Relaxed crystal structures

PbLa2O4 (Fd-3m), relaxed in r2SCAN:
{"group": "Fd-3m", "origin": 2, "cell": {"a": 10.337}, "sites": [["La", "16c", 0, 0, 0], ["Pb", "8b", 0.375, 0.375, 0.375], ["O", "32e", 0.2351, 0.2351, 0.2351]]}
